Relaxed surfaces of HgCdTeS (R3m)

Miller indices refer to the conventional cell with roughly a = 4.4 Å, c = 21.9 Å. A slab's termination, or an adsorbate's site, needn't be the most stable one. Unless it was free, the lattice is the bulk crystal's, which may come from another functional.

A (11-20) slab (7 Cd, 7 Hg, 7 S and 7 Te atoms), relaxed in r2SCAN+rVV10:
28
Lattice="7.5808 0 0 2.5269 7.1701 0 0 0 27.5103" pbc="T T F"
Te 5.138 6.029 6.662
S 7.503 2.667 7.421
Hg 0.454 0.272 7.502
Cd 5.228 3.565 7.99
Hg 6.225 7.01 9.053
Te 8.84 6.051 9.226
Cd 1.205 3.235 9.534
S 3.665 2.418 9.566
Te 5.03 5.994 11.435
Hg 10.029 7.11 11.498
S 7.493 2.503 11.647
Cd 4.981 3.149 11.686
S 3.695 2.399 13.755
Cd 1.223 3.149 13.755
Te 8.854 5.987 13.755
Hg 6.251 6.961 13.755
Cd 4.981 3.149 15.825
S 7.493 2.503 15.864
Hg 10.029 7.11 16.012
Te 5.03 5.994 16.076
S 3.665 2.418 17.944
Cd 1.205 3.235 17.976
Te 8.84 6.051 18.284
Hg 6.225 7.01 18.457
Cd 5.228 3.565 19.52
Hg 0.454 0.272 20.008
S 7.503 2.667 20.089
Te 5.138 6.029 20.848

A (11-20) slab with Hg2 beyond the crystal's formula (10 Cd, 12 Hg, 10 S and 10 Te atoms), relaxed in r2SCAN+rVV10:
42
Lattice="7.5808 0 0 -2.5269 14.3403 0 0 0 27.5103" pbc="T T F"
Hg 6.841 2.32 8.142
Te 1.416 5.952 8.889
Te 3.91 13.085 8.911
S 3.718 2.482 9.513
S -1.293 9.68 9.527
Hg 4.199 0.066 9.724
Hg -0.813 7.268 9.707
Cd 1.367 3.331 9.907
Cd 4.029 10.561 10.119
Hg 2.42 6.826 11.343
Hg 4.932 14.078 11.338
Te 5.067 5.912 11.453
Te -0.022 13.09 11.483
Cd 4.995 3.087 11.628
Cd -0.033 10.261 11.647
S -0.106 2.321 11.706
S 2.426 9.461 11.677
S 3.731 2.381 13.755
Cd 1.245 3.054 13.755
Te 1.265 5.913 13.755
Hg 6.218 6.963 13.755
S -1.334 9.548 13.755
Cd 3.735 10.2 13.755
Te 3.805 13.069 13.755
Hg 1.202 14.138 13.755
S -0.106 2.321 15.804
S 2.426 9.461 15.834
Cd 4.995 3.087 15.882
Cd -0.033 10.261 15.864
Te -0.022 13.09 16.027
Te 5.067 5.912 16.057
Hg 2.42 6.826 16.167
Hg 4.932 14.078 16.172
Cd 4.029 10.561 17.392
Cd 1.367 3.331 17.603
Hg 4.199 0.066 17.787
Hg -0.813 7.268 17.803
S 3.718 2.482 17.998
S -1.293 9.68 17.983
Te 1.416 5.952 18.621
Te 3.91 13.085 18.599
Hg 6.841 2.32 19.368

A (11-20) slab with Hg2 beyond the crystal's formula (6 Cd, 8 Hg, 6 S and 6 Te atoms), relaxed in r2SCAN+rVV10:
26
Lattice="7.5808 0 0 2.5269 7.1701 0 0 0 29.6987" pbc="T T F"
Hg 6.872 2.303 8.209
Te 8.971 5.88 8.828
S 3.769 2.368 9.548
Hg 6.721 7.088 9.815
Cd 1.45 3.29 9.954
Hg 2.498 6.962 11.134
Cd 5.04 3.008 11.64
Te 5.035 5.849 11.604
S 7.542 2.297 11.761
Te 8.888 5.818 13.517
S 3.785 2.266 13.779
Cd 1.312 2.989 13.871
Hg 6.322 6.847 13.933
Cd 5.102 2.989 15.827
Hg 2.531 6.847 15.765
S 7.575 2.266 15.92
Te 5.098 5.818 16.181
S 3.751 2.297 17.937
Cd 1.25 3.008 18.058
Te 8.826 5.849 18.095
Hg 6.288 6.962 18.564
Cd 5.24 3.29 19.745
Hg 2.931 7.088 19.884
S 7.559 2.368 20.151
Te 5.181 5.88 20.871
Hg 3.081 2.303 21.49

A (11-20) slab with Hg4 beyond the crystal's formula (6 Cd, 10 Hg, 6 S and 6 Te atoms), relaxed in r2SCAN+rVV10:
28
Lattice="7.5808 0 0 2.5269 7.1701 0 0 0 34.0754" pbc="T T F"
Hg 8.491 6.075 9.973
Hg 4.262 1.665 10.088
Te 5.087 5.971 11.015
S 7.69 2.585 11.737
Hg 0.318 0.113 11.97
Cd 5.339 3.398 12.14
Hg 6.3 7.036 13.279
Cd 1.348 3.186 13.846
S 3.816 2.405 13.901
Te 8.852 6.033 13.876
Te 5.074 5.979 15.675
S 7.625 2.461 15.982
Cd 5.134 3.149 16.015
Hg 2.548 7.065 16.211
Hg 6.338 7.065 17.864
S 3.835 2.461 18.093
Cd 1.343 3.149 18.061
Te 8.864 5.979 18.401
S 7.606 2.405 20.174
Cd 5.139 3.186 20.229
Te 5.062 6.033 20.2
Hg 2.509 7.036 20.796
Cd 1.548 3.398 21.936
Hg 4.108 0.113 22.105
S 3.899 2.585 22.338
Te 8.877 5.971 23.06
Hg 8.053 1.665 23.987
Hg 4.701 6.075 24.103

A (11-20) slab with Cd2Te2 beyond the crystal's formula (12 Cd, 10 Hg, 10 S and 12 Te atoms), relaxed in r2SCAN+rVV10:
44
Lattice="7.5808 0 0 -2.5269 14.3403 0 0 0 27.5103" pbc="T T F"
Te 0.659 13.008 6.652
Hg 3.455 0.621 8.394
Cd -1.157 12.003 8.354
Te 1.414 6.042 8.873
Te 3.924 13.077 9.056
S 3.73 2.72 9.52
Hg -0.787 7.352 9.728
S -1.507 9.753 9.693
Cd 1.421 3.549 10.118
Cd 3.713 10.64 10.254
Te 0.431 13.186 11.259
Te 5.129 5.859 11.43
Hg 2.486 6.755 11.388
Hg -2.279 13.82 11.39
S -0.014 2.218 11.645
Cd 5.104 2.928 11.652
S 2.276 9.371 11.77
Cd -0.098 10.475 11.765
S 3.776 2.341 13.755
Cd 1.247 2.947 13.755
Te 1.261 5.821 13.755
Hg 6.224 6.939 13.755
S -1.399 9.532 13.755
Cd 3.68 10.222 13.755
Te 3.968 13.057 13.755
Hg 1.252 14.036 13.755
S 2.276 9.371 15.74
Cd -0.098 10.475 15.745
S -0.014 2.218 15.865
Cd 5.104 2.928 15.859
Te 5.129 5.859 16.08
Hg 2.486 6.755 16.123
Hg -2.279 13.82 16.12
Te 0.431 13.186 16.251
Cd 3.713 10.64 17.257
Cd 1.421 3.549 17.392
Hg -0.787 7.352 17.782
S -1.507 9.753 17.817
S 3.73 2.72 17.99
Te 3.924 13.077 18.454
Te 1.414 6.042 18.638
Hg 3.455 0.621 19.117
Cd -1.157 12.003 19.156
Te 0.659 13.008 20.858

A (11-20) slab (4 Cd, 4 Hg, 4 S and 4 Te atoms), relaxed in RPBE with the first 8 atoms held:
16
Lattice="7.8194 0 0 2.6065 7.3978 0 0 0 21.1518" pbc="T T F"
S 3.91 2.619 9.447
Cd 1.303 3.327 9.447
Te 9.123 6.241 9.447
Hg 6.516 7.39 9.447
S 7.819 2.619 11.705
Cd 5.213 3.327 11.705
Te 5.213 6.241 11.705
Hg 2.606 7.39 11.705
Te 5.459 6.36 6.854
S 7.841 2.639 7.344
Hg 0.459 0.141 7.598
Cd 5.579 3.704 7.831
Cd 1.669 3.704 13.321
Hg 4.368 0.141 13.554
S 3.931 2.639 13.808
Te 9.368 6.36 14.298

A (11-20) slab with N added as an adsorbate (4 Cd, 4 Hg, 1 N, 4 S and 4 Te atoms), relaxed in RPBE with the first 8 atoms held:
17
Lattice="7.8194 0 0 2.6065 7.3978 0 0 0 21.1518" pbc="T T F"
Te 5.459 6.36 5.604
S 7.841 2.639 6.094
Hg 0.459 0.141 6.348
Cd 5.579 3.704 6.581
S 3.91 2.619 8.197
Cd 1.303 3.327 8.197
Te 9.123 6.241 8.197
Hg 6.516 7.39 8.197
S 7.657 2.535 10.337
Cd 5.134 3.54 10.364
Hg 2.822 7.121 10.522
Te 5.544 6.383 10.703
Cd 9.183 3.897 11.732
N 3.495 3.014 11.892
Te 9.787 6.151 13.245
Hg 5.003 0.348 13.258
S 3.542 2.336 13.35

A (11-20) slab with N added as an adsorbate (4 Cd, 4 Hg, 1 N, 4 S and 4 Te atoms), relaxed in RPBE with the first 8 atoms held:
17
Lattice="7.8194 0 0 2.6065 7.3978 0 0 0 21.1518" pbc="T T F"
Te 5.459 6.36 5.604
S 7.841 2.639 6.094
Hg 0.459 0.141 6.348
Cd 5.579 3.704 6.581
S 3.91 2.619 8.197
Cd 1.303 3.327 8.197
Te 9.123 6.241 8.197
Hg 6.516 7.39 8.197
S 7.805 2.507 10.361
Cd 5.332 3.379 10.352
Te 5.219 6.279 10.518
Hg 10.278 7.05 10.718
N 4.315 2.522 12.17
Hg 4.353 0.312 12.297
Cd 8.894 3.71 12.258
S 3.456 3.413 13.229
Te 9.181 6.369 13.258

A (11-20) slab (4 Cd, 4 Hg, 4 S and 4 Te atoms), relaxed in RPBE with the first 8 atoms held:
16
Lattice="7.8194 0 0 2.6065 7.3978 0 0 0 21.1518" pbc="T T F"
Te 5.459 6.36 5.604
S 7.841 2.639 6.094
Hg 0.459 0.141 6.348
Cd 5.579 3.704 6.581
S 3.91 2.619 8.197
Cd 1.303 3.327 8.197
Te 9.123 6.241 8.197
Hg 6.516 7.39 8.197
S 7.78 2.537 10.39
Cd 5.226 3.332 10.448
Te 5.229 6.258 10.498
Hg 10.328 7.2 10.673
Cd 1.572 3.623 12.036
Hg 4.326 0.188 12.375
S 3.893 2.677 12.556
Te 9.246 6.251 13.169

A (11-20) slab with O added as an adsorbate (4 Cd, 4 Hg, 1 O, 4 S and 4 Te atoms), relaxed in RPBE with the first 8 atoms held:
17
Lattice="7.8194 0 0 2.6065 7.3978 0 0 0 21.1518" pbc="T T F"
Te 5.459 6.36 5.604
S 7.841 2.639 6.094
Hg 0.459 0.141 6.348
Cd 5.579 3.704 6.581
S 3.91 2.619 8.197
Cd 1.303 3.327 8.197
Te 9.123 6.241 8.197
Hg 6.516 7.39 8.197
S 7.713 2.452 10.274
Cd 5.255 3.446 10.398
Te 5.249 6.365 10.564
Hg 10.221 7.049 10.755
Cd 1.527 3.224 11.971
Hg 4.336 0.421 12.404
S 3.917 2.896 12.536
O 8.553 4.699 13.362
Te 9.171 6.514 13.405

A (11-20) slab with O added as an adsorbate (4 Cd, 4 Hg, 1 O, 4 S and 4 Te atoms), relaxed in RPBE with the first 8 atoms held:
17
Lattice="7.8194 0 0 2.6065 7.3978 0 0 0 21.1518" pbc="T T F"
Te 5.459 6.36 5.604
S 7.841 2.639 6.094
Hg 0.459 0.141 6.348
Cd 5.579 3.704 6.581
S 3.91 2.619 8.197
Cd 1.303 3.327 8.197
Te 9.123 6.241 8.197
Hg 6.516 7.39 8.197
S 7.652 2.455 10.237
Cd 5.215 3.455 10.336
Hg 2.845 6.945 10.518
Te 5.569 6.343 10.693
Cd 8.776 3.842 11.923
O 2.537 2.316 12.365
S 4.062 2.69 12.641
Hg 5.194 0.53 12.766
Te 9.686 6.066 13.255

A (11-20) slab with O added as an adsorbate (4 Cd, 4 Hg, 1 O, 4 S and 4 Te atoms), relaxed in RPBE with the first 8 atoms held:
17
Lattice="7.8194 0 0 2.6065 7.3978 0 0 0 21.1518" pbc="T T F"
Te 5.459 6.36 5.604
S 7.841 2.639 6.094
Hg 0.459 0.141 6.348
Cd 5.579 3.704 6.581
S 3.91 2.619 8.197
Cd 1.303 3.327 8.197
Te 9.123 6.241 8.197
Hg 6.516 7.39 8.197
S 7.782 2.589 10.397
Te 5.042 6.207 10.369
Cd 5.178 3.239 10.492
Hg 10.146 7.339 10.733
Cd 1.646 3.655 12.017
Hg 6.846 6.759 12.316
S 3.986 2.925 12.791
Te 9.348 6.263 13.25
O 3.98 1.462 13.411

A (11-20) slab with CO added as an adsorbate (1 C, 4 Cd, 4 Hg, 1 O, 4 S and 4 Te atoms), relaxed in RPBE with the first 8 atoms held:
18
Lattice="7.8194 0 0 2.6065 7.3978 0 0 0 21.1518" pbc="T T F"
Te 5.459 6.36 5.604
S 7.841 2.639 6.094
Hg 0.459 0.141 6.348
Cd 5.579 3.704 6.581
S 3.91 2.619 8.197
Cd 1.303 3.327 8.197
Te 9.123 6.241 8.197
Hg 6.516 7.39 8.197
S 7.779 2.544 10.39
Cd 5.221 3.336 10.446
Te 5.224 6.261 10.496
Hg 10.32 7.213 10.665
Cd 1.546 3.59 12.091
Hg 4.324 0.19 12.365
S 3.9 2.676 12.561
Te 9.248 6.256 13.159
C 8.186 2.508 14.949
O 7.909 2.379 16.046

A (0 1 -1 11) slab (7 Cd, 7 Hg, 7 S and 7 Te atoms), relaxed in r2SCAN+rVV10 with the first 9 atoms held:
28
Lattice="4.3768 0 0 2.1884 15.6387 0 0 0 26.0206" pbc="T T F"
Te 4.377 0.522 11.446
Hg 2.188 2.168 11.879
S 4.377 6.705 12.407
Cd 2.188 8.125 12.404
Te 4.377 12.792 13.184
Hg 2.188 14.438 13.617
S 2.188 3.336 14.144
Cd 4.377 4.756 14.141
Te 2.188 9.424 14.922
S 4.377 0.846 7.365
Te 4.377 7.549 7.652
Cd 2.188 1.776 8.054
Hg 2.188 8.713 8.789
S 4.377 13.201 8.808
Cd 2.188 14.473 8.932
Te 2.188 4.04 9.779
Hg 4.377 5.775 9.802
Cd 4.377 11.541 10.605
S 2.188 10.128 10.828
Hg 4.377 11.182 15.467
S 4.377 0.145 15.774
Cd 2.188 1.481 15.923
Hg 2.188 7.198 16.371
Te 4.377 5.636 16.946
Cd 2.188 13.646 17.085
S 4.377 12.535 17.597
Hg 4.377 3.225 18.28
Te 2.188 1.721 18.806

A (10-14) slab (10 Cd, 10 Hg, 10 S and 10 Te atoms), relaxed in r2SCAN+rVV10 with the first 20 atoms held:
40
Lattice="8.7535 0 0 0 8.7722 0 0 0 29.8707" pbc="T T F"
S 0 2.089 11.694
S 4.377 2.089 11.694
Te 0 6.391 11.754
Te 4.377 6.391 11.754
Hg 0 0.005 13.163
Hg 4.377 0.005 13.163
Cd 0 4.075 13.386
Cd 4.377 4.075 13.386
S 2.188 4.273 14.793
S 6.565 4.273 14.793
Te 2.188 8.574 14.852
Te 6.565 8.574 14.852
Hg 2.188 2.189 16.261
Hg 6.565 2.189 16.261
Cd 2.188 6.258 16.484
Cd 6.565 6.258 16.484
S 0 6.456 17.891
S 4.377 6.456 17.891
Te 0 1.986 17.95
Te 4.377 1.986 17.95
Te 1.402 4.1 8.41
Te 7.351 4.101 8.41
Cd 0 8.671 8.713
S 2.344 8.681 8.809
S 6.41 8.682 8.809
Hg 2.202 6.32 10.001
Hg 6.552 6.322 10.001
Cd 2.19 1.99 10.297
Cd 6.564 1.991 10.298
Hg 0.03 4.373 19.48
Hg 4.373 4.371 19.488
Cd 4.373 8.408 19.518
Cd 8.744 8.4 19.515
S 2.171 8.749 20.849
S 6.561 8.446 20.881
Cd 6.57 2.056 20.958
Te 2.187 3.861 21.302
Te 6.58 4.691 21.276
Hg 2.253 6.464 21.438
Hg 4.646 6.954 23.314
